Relaxed structures from a DFT study of interstitial H in InP (F-43m)

They can include metastable forms and reference structures, such as a clean host or a free molecule. Learned potentials proposed many of the starting structures, and made any amorphous part.

A periodic cell (HIn108P108, net moment 1 μB), relaxed in HSE06:
217
Lattice="0 0 17.7201 0 17.7203 0 -17.7203 0 0" pbc="T T T"
In -5.907 -0.001 0.001
In 0 0 0.002
In -14.767 2.954 0.002
In -8.859 2.952 0.001
In -2.953 2.953 0.001
In -11.812 5.905 0.002
In -5.906 5.906 0.001
In 0.001 5.907 0.001
In -8.858 8.858 0.002
In -2.952 8.859 0.001
In -11.808 11.808 0.009
In -5.905 11.812 0.002
In -14.77 14.77 0.009
In -2.954 14.767 0.002
P -16.243 1.476 1.478
P -10.336 1.475 1.476
P -4.43 1.476 1.477
P -13.289 4.429 1.479
P -7.383 4.429 1.477
P -1.476 4.43 1.477
P -16.242 7.384 1.476
P -10.336 7.382 1.478
P -4.429 7.383 1.477
P -13.29 10.334 1.48
P -7.382 10.336 1.478
P -1.475 10.336 1.476
P -16.245 13.289 1.48
P -10.333 13.29 1.48
P -4.429 13.289 1.479
P -13.289 16.245 1.48
P -7.384 16.243 1.476
P -1.476 16.243 1.478
In -14.766 0.001 2.955
In -8.859 -0.001 2.953
In -2.953 0 2.954
In -11.812 2.952 2.954
In -5.906 2.953 2.954
In 0 2.953 2.954
In -14.767 5.906 2.954
In -8.859 5.906 2.954
In -2.953 5.906 2.954
In -11.812 8.858 2.955
In -5.906 8.859 2.954
In 0.001 8.859 2.953
In -14.766 11.813 2.955
In -8.858 11.812 2.955
In -2.952 11.812 2.954
In -11.813 14.766 2.955
In -5.906 14.767 2.954
In -0.001 14.767 2.955
P -13.289 1.477 4.431
P -7.383 1.476 4.43
P -1.476 1.476 4.431
P -16.243 4.429 4.431
P -10.336 4.429 4.431
P -4.429 4.429 4.431
P -13.289 7.381 4.431
P -7.383 7.383 4.431
P -1.476 7.383 4.43
P -16.243 10.336 4.431
P -10.336 10.336 4.431
P -4.429 10.336 4.431
P -13.289 13.289 4.431
P -7.381 13.289 4.431
P -1.477 13.289 4.431
P -16.243 16.243 4.431
P -10.336 16.243 4.431
P -4.429 16.243 4.431
In -11.812 0.001 5.906
In -5.906 0 5.907
In 0.001 -0.001 5.908
In -14.767 2.952 5.908
In -8.859 2.953 5.907
In -2.953 2.953 5.907
In -11.812 5.906 5.908
In -5.906 5.906 5.907
In 0 5.906 5.907
In -14.766 8.858 5.906
In -8.859 8.859 5.908
In -2.953 8.859 5.907
In -11.813 11.813 5.907
In -5.906 11.812 5.908
In -0.001 11.812 5.906
In -14.766 14.766 5.907
In -8.858 14.767 5.906
In -2.952 14.767 5.908
P -16.242 1.475 7.385
P -10.336 1.476 7.383
P -4.429 1.476 7.384
P -13.289 4.429 7.383
P -7.383 4.43 7.384
P -1.476 4.429 7.384
P -16.243 7.382 7.383
P -10.336 7.384 7.385
P -4.43 7.383 7.384
P -13.289 10.333 7.382
P -7.384 10.336 7.385
P -1.476 10.336 7.383
P -16.245 13.29 7.382
P -10.333 13.289 7.382
P -4.429 13.289 7.383
P -13.29 16.245 7.382
P -7.382 16.243 7.383
P -1.475 16.243 7.385
In -8.858 0 8.86
In -2.952 -0.001 8.861
In -11.812 2.954 8.859
In -5.906 2.953 8.86
In 0.001 2.952 8.861
In -14.766 5.905 8.859
In -8.859 5.907 8.861
In -2.953 5.906 8.86
In -11.811 8.862 8.863
In -5.907 8.859 8.861
In 0 8.858 8.86
In -14.77 11.809 8.852
In -8.862 11.811 8.863
In -2.954 11.812 8.859
In -17.717 14.768 8.863
In -11.808 14.77 8.852
In -5.905 14.767 8.859
In -14.768 17.717 8.863
P -13.29 1.478 10.335
P -7.382 1.476 10.337
P -1.475 1.475 10.338
P -16.243 4.429 10.337
P -10.336 4.429 10.337
P -4.429 4.429 10.337
P -13.289 7.38 10.335
P -7.384 7.384 10.338
P -1.476 7.382 10.337
P -16.244 10.335 10.337
P -10.342 10.342 10.343
P -4.429 10.336 10.337
P -13.289 13.289 10.318
P -7.38 13.289 10.335
P -1.478 13.29 10.335
P -16.236 16.236 10.344
P -10.335 16.244 10.337
P -4.429 16.243 10.337
In -11.809 0.007 11.81
In -5.905 0.001 11.814
In -14.766 2.953 11.814
In -8.858 2.954 11.814
In -2.952 2.952 11.813
In -11.813 5.905 11.814
In -5.906 5.906 11.813
In -0.001 5.905 11.814
In -14.77 8.851 11.81
In -8.862 8.862 11.812
In -2.954 8.858 11.814
In -11.825 11.825 11.827
In -5.905 11.813 11.814
In -0.007 11.809 11.81
In -14.753 14.753 11.827
In -8.851 14.77 11.81
In -2.953 14.766 11.814
In -17.717 17.717 11.812
P -16.245 1.478 13.29
P -10.333 1.478 13.291
P -4.429 1.477 13.291
P -13.289 4.429 13.291
P -7.381 4.429 13.291
P -1.477 4.429 13.291
P -16.245 7.38 13.292
P -10.333 7.38 13.29
P -4.429 7.381 13.291
P -13.289 10.317 13.291
P -7.38 10.334 13.29
P -1.478 10.333 13.291
P -16.262 13.289 13.291
H -13.289 13.286 13.291
P -10.317 13.289 13.291
P -4.429 13.289 13.291
P -7.38 16.245 13.291
P -1.478 16.245 13.29
P -13.289 16.262 13.291
In -14.77 0.007 14.772
In -2.954 0.001 14.768
In -11.813 2.953 14.768
In -5.906 2.952 14.768
In -0.001 2.954 14.768
In -14.766 5.905 14.768
In -8.858 5.905 14.768
In -2.952 5.906 14.768
In -17.717 8.862 14.769
In -11.808 8.851 14.772
In -5.905 8.858 14.768
In -14.754 11.825 14.755
In -8.851 11.808 14.772
In -2.953 11.813 14.768
In -11.825 14.754 14.755
In -5.905 14.766 14.768
In -0.007 14.77 14.772
In -8.862 17.717 14.769
P -13.289 1.478 16.247
P -7.384 1.475 16.244
P -1.476 1.476 16.245
P -16.243 4.429 16.245
P -10.336 4.429 16.244
P -4.429 4.429 16.244
P -13.29 7.38 16.247
P -7.382 7.382 16.244
P -1.475 7.384 16.244
P -16.237 10.342 16.238
P -10.335 10.335 16.245
P -4.429 10.336 16.244
P -7.38 13.29 16.247
P -1.478 13.289 16.247
P -16.244 16.244 16.245
P -10.342 16.237 16.238
P -4.429 16.243 16.245
P -13.289 13.289 16.263
In -14.768 8.862 17.718
In -17.717 11.811 17.718
In -8.862 14.768 17.718
In -11.811 17.717 17.718
